Relaxed structures: P-3m1 ZrS2(0001) on Cmcm InVO4(010)

6 cells of ZrS2(0001) on 2 of InVO4(010), with [1-100] along [001]; the film is strained by +4.2% and +3.9% in the plane and −2.2% along its normal. The learned potential PET-MAD placed the film on the substrate, for up to three pairs of terminations. DFT then relaxed up to 6 Å on each side of the interface, with the rest of the substrate held and the rest of the film rigid, and the same atoms of each slab alone.

The interface (20 In, 80 O, 48 S, 20 V and 24 Zr atoms), relaxed in r2SCAN+rVV10:
192
Lattice="0 6.6208 0 -11.5021 0 0 0 0 56" pbc="T T F"
O -8.62 3.614 6.695
O -2.869 3.614 6.695
O -8.618 6.29 6.67
O -2.867 6.29 6.67
V -8.63 4.961 7.578
V -2.878 4.961 7.578
O -10.195 4.968 8.596
O -7.081 4.967 8.62
O -4.444 4.968 8.596
O -1.33 4.967 8.62
In -5.759 3.351 8.909
In -0.008 3.351 8.909
In -5.761 6.582 8.907
In -0.01 6.582 8.907
O -10.162 1.654 8.96
O -7.106 1.655 8.957
O -4.411 1.654 8.96
O -1.355 1.655 8.957
V -8.633 1.656 9.916
V -2.882 1.656 9.916
O -8.629 0.321 10.898
O -2.878 0.321 10.898
O -8.631 2.993 10.897
O -2.88 2.993 10.897
O -11.5 3.579 11.014
O -5.749 3.579 11.014
O -5.75 6.355 11.013
O 0.001 6.355 11.013
V -5.75 4.967 11.919
V 0.001 4.967 11.919
O -10.026 4.966 12.871
O -7.227 4.966 12.871
O -4.275 4.966 12.871
O -1.476 4.966 12.871
In -8.627 0 13.054
In -2.876 0 13.054
In -8.627 3.31 13.054
In -2.876 3.31 13.054
O -10.026 1.655 13.237
O -7.227 1.655 13.237
O -4.275 1.655 13.237
O -1.476 1.655 13.237
V -5.751 1.655 14.216
V 0 1.655 14.216
O -5.751 0.284 15.163
O 0 0.284 15.163
O -5.751 3.027 15.163
O 0 3.027 15.163
O -8.627 3.594 15.168
O -2.876 3.594 15.168
O -8.627 6.337 15.168
O -2.876 6.337 15.168
V -8.627 4.966 16.115
V -2.876 4.966 16.115
O -10.102 4.966 17.094
O -7.151 4.966 17.094
O -4.351 4.966 17.094
O -1.4 4.966 17.094
In -5.751 0 17.277
In 0 0 17.277
In -5.751 3.31 17.277
In 0 3.31 17.277
O -10.102 1.655 17.46
O -7.151 1.655 17.46
O -4.351 1.655 17.46
O -1.4 1.655 17.46
V -8.627 1.655 18.44
V -2.876 1.655 18.44
O -8.627 0.284 19.387
O -2.876 0.284 19.387
O -8.627 3.027 19.387
O -2.876 3.027 19.387
O -5.751 3.594 19.391
O 0 3.594 19.391
O -5.751 6.337 19.391
O 0 6.337 19.391
V -5.751 4.966 20.338
V 0 4.966 20.338
O -10.026 4.966 21.317
O -7.227 4.966 21.317
O -4.275 4.966 21.317
O -1.476 4.966 21.317
In -8.627 0 21.5
In -2.876 0 21.5
In -8.627 3.31 21.5
In -2.876 3.31 21.5
O -10.026 1.655 21.684
O -7.227 1.655 21.684
O -4.275 1.655 21.684
O -1.476 1.655 21.684
V -0.007 1.658 22.646
V -5.756 1.66 22.664
O -0.093 0.261 23.541
O -0.078 3.08 23.491
O -5.757 0.316 23.64
O -5.774 3.027 23.605
O -8.454 3.644 23.589
O -8.469 6.342 23.587
O -2.914 3.661 23.673
O -2.895 6.314 23.69
V -8.539 4.995 24.534
V -2.885 4.979 24.676
O -9.821 1.676 25.023
O -10.124 4.98 25.248
In -11.34 3.309 25.599
O -1.323 4.913 25.578
O -4.446 4.951 25.627
In -11.436 6.609 25.646
In -5.862 3.298 25.715
O -7.15 5.009 25.701
In -5.771 0.065 25.756
O -4.433 1.747 25.917
O -1.167 1.709 25.902
O -7.194 1.648 26.229
V -9.073 1.629 26.555
V -2.793 1.526 26.716
O -9.9 0.26 27.125
O -2.806 6.601 27.086
O -9.817 3.011 27.159
O -2.74 2.468 28.099
S -4.91 1.208 29.375
S -0.53 1.236 29.422
S -6.561 4.644 29.427
S -8.431 1.361 29.505
S -10.364 4.693 29.543
S -2.674 4.895 29.455
Zr -2.708 2.447 30.217
Zr -10.383 2.49 30.911
Zr -6.543 2.456 30.913
Zr -8.461 5.769 30.856
Zr -4.607 5.76 30.9
Zr -0.78 5.781 30.969
S -4.502 3.475 32.019
S -2.731 0.437 32.056
S -0.914 3.477 32.054
S -6.546 0.227 32.257
S -10.328 0.267 32.282
S -8.434 3.571 32.252
S -8.45 1.353 35.187
S -4.616 1.353 35.187
S -0.782 1.353 35.187
S -10.367 4.664 35.187
S -6.533 4.664 35.187
S -2.699 4.664 35.187
Zr -10.367 2.456 36.562
Zr -6.533 2.456 36.562
Zr -2.699 2.456 36.562
Zr -8.45 5.767 36.562
Zr -4.616 5.767 36.562
Zr -0.782 5.767 36.562
S -10.367 0.248 37.936
S -6.533 0.248 37.936
S -2.699 0.248 37.936
S -8.45 3.559 37.936
S -4.616 3.559 37.936
S -0.782 3.559 37.936
S -8.45 1.353 40.912
S -4.616 1.353 40.912
S -0.782 1.353 40.912
S -10.367 4.664 40.912
S -6.533 4.664 40.912
S -2.699 4.664 40.912
Zr -10.367 2.456 42.286
Zr -6.533 2.456 42.286
Zr -2.699 2.456 42.286
Zr -8.45 5.767 42.286
Zr -4.616 5.767 42.286
Zr -0.782 5.767 42.286
S -10.367 0.248 43.661
S -6.533 0.248 43.661
S -2.699 0.248 43.661
S -8.45 3.559 43.661
S -4.616 3.559 43.661
S -0.782 3.559 43.661
S -8.454 1.342 46.609
S -4.62 1.342 46.609
S -0.786 1.342 46.609
S -10.371 4.653 46.609
S -6.537 4.653 46.609
S -2.703 4.653 46.609
Zr -10.373 2.438 47.98
Zr -6.539 2.438 47.98
Zr -2.705 2.438 47.98
Zr -8.456 5.748 47.98
Zr -4.622 5.748 47.98
Zr -0.788 5.748 47.98
S -10.366 0.237 49.348
S -6.532 0.237 49.348
S -2.698 0.237 49.348
S -8.449 3.548 49.348
S -4.615 3.548 49.348
S -0.781 3.548 49.348

The strained slab of P-3m1 ZrS2(0001) alone (48 S and 24 Zr atoms), relaxed in r2SCAN+rVV10:
72
Lattice="0 6.6208 0 -11.5021 0 0 0 0 33.6" pbc="T T F"
S -8.452 1.359 6.881
S -4.618 1.36 6.882
S -0.785 1.36 6.882
S -10.37 4.67 6.882
S -6.535 4.672 6.881
S -2.701 4.67 6.881
Zr -10.366 2.459 8.249
Zr -6.532 2.46 8.249
Zr -8.447 5.769 8.249
Zr -4.614 5.77 8.249
Zr -2.698 2.46 8.251
Zr -0.78 5.77 8.25
S -10.368 0.253 9.619
S -6.534 0.254 9.619
S -2.7 0.253 9.619
S -8.451 3.563 9.619
S -4.617 3.564 9.619
S -0.782 3.563 9.619
S -8.447 1.352 12.558
S -4.613 1.352 12.558
S -0.779 1.352 12.558
S -10.364 4.662 12.558
S -6.53 4.662 12.558
S -2.696 4.662 12.558
Zr -10.364 2.455 13.933
Zr -6.53 2.455 13.933
Zr -2.696 2.455 13.933
Zr -8.447 5.765 13.933
Zr -4.613 5.765 13.933
Zr -0.779 5.765 13.933
S -10.364 0.247 15.307
S -6.53 0.247 15.307
S -2.696 0.247 15.307
S -8.447 3.557 15.307
S -4.613 3.557 15.307
S -0.779 3.557 15.307
S -8.447 1.352 18.283
S -4.613 1.352 18.283
S -0.779 1.352 18.283
S -10.364 4.662 18.283
S -6.53 4.662 18.283
S -2.696 4.662 18.283
Zr -10.364 2.455 19.658
Zr -6.53 2.455 19.658
Zr -2.696 2.455 19.658
Zr -8.447 5.765 19.658
Zr -4.613 5.765 19.658
Zr -0.779 5.765 19.658
S -10.364 0.247 21.032
S -6.53 0.247 21.032
S -2.696 0.247 21.032
S -8.447 3.557 21.032
S -4.613 3.557 21.032
S -0.779 3.557 21.032
S -8.451 1.341 23.98
S -4.617 1.341 23.98
S -0.783 1.341 23.98
S -10.368 4.651 23.98
S -6.534 4.651 23.98
S -2.7 4.651 23.98
Zr -10.37 2.436 25.351
Zr -6.535 2.436 25.351
Zr -2.701 2.436 25.351
Zr -8.453 5.746 25.351
Zr -4.618 5.746 25.351
Zr -0.784 5.746 25.351
S -10.363 0.236 26.719
S -6.529 0.236 26.719
S -2.695 0.236 26.719
S -8.446 3.546 26.719
S -4.612 3.546 26.719
S -0.778 3.546 26.719
